Relaxed structures from a DFT study of gaseous ReBr4; name: rhenium tetrabromide

They can include metastable forms and fragments. An ion may have rearranged or come apart. Learned potentials proposed many of the starting structures.

The neutral form of ReBr4 (4 Br and 1 Re atoms, quartet), relaxed in ωB97X-D3(BJ):
5
pbc="F F F"
Re -0.001 0 -0.001
Br 0.482 -2.147 -0.868
Br -2.251 0.492 0.538
Br 0.968 1.139 -1.833
Br 0.802 0.515 2.164

The cation of ReBr4 (4 Br and 1 Re atoms, charge +1, triplet), relaxed in ωB97X-D3(BJ):
5
pbc="F F F"
Re -0.002 -0.001 0
Br 0.334 -2.15 -0.733
Br -2.235 0.335 0.413
Br 0.712 1.469 -1.611
Br 1.19 0.347 1.93

The anion of ReBr4 (4 Br and 1 Re atoms, charge -1, quintet), relaxed in ωB97X-D3(BJ):
5
pbc="F F F"
Re 0 -0.001 0
Br 1.513 -1.88 -0.523
Br -2.061 1.284 0.444
Br 0.071 0.795 -2.336
Br 0.476 -0.198 2.414
